Relaxed structures: bilayer Au2S

The layers stand free in vacuum.

One layer alone (4 Au and 2 S atoms), relaxed in r2SCAN+rVV10:
6
Lattice="5.7116 0 0 0 5.7129 0 0 0 21.6" pbc="T T F"
S 1.428 4.66 11.606
Au 0 0.376 12.888
Au 2.856 0.375 12.888
Au 0 3.233 12.888
Au 2.856 3.232 12.888
S 4.284 1.804 14.169
